Relaxed point defects in Ca6RuPd2 (P-62m)

Each is one defect in a periodic cell, named by the atoms that it adds and removes. Nearby atoms may have rearranged, and its site needn't be the most stable one. Unless it was free, the lattice is the bulk crystal's, which may come from another functional.

One interstitial H atom (Ca12HPd4Ru2), relaxed in r2SCAN with the lattice free:
19
Lattice="-3.8929 -6.7921 0 7.8286 -0.0246 0 0 0 8.8845" pbc="T T T"
Ca -0.604 -6.674 0.044
Ru 3.936 -6.703 0.044
Ca 2.422 -4.081 0.044
Ca 6.181 -2.756 0.044
Ca 1.025 -1.66 2.09
Pd 0.058 -4.508 2.25
Pd 3.974 -2.247 2.25
Ca 2.028 -6.768 2.33
Ca -2.882 -5.059 2.33
Ca 2.278 -3.831 4.486
Ca -1.447 -2.731 4.486
H 0.996 -1.611 4.486
Ru 0.14 -0.128 4.486
Ca 3.188 -0.055 4.486
Ca 2.028 -6.768 6.642
Ca -2.882 -5.059 6.642
Pd 0.058 -4.508 6.722
Pd 3.974 -2.247 6.722
Ca 1.025 -1.66 6.881
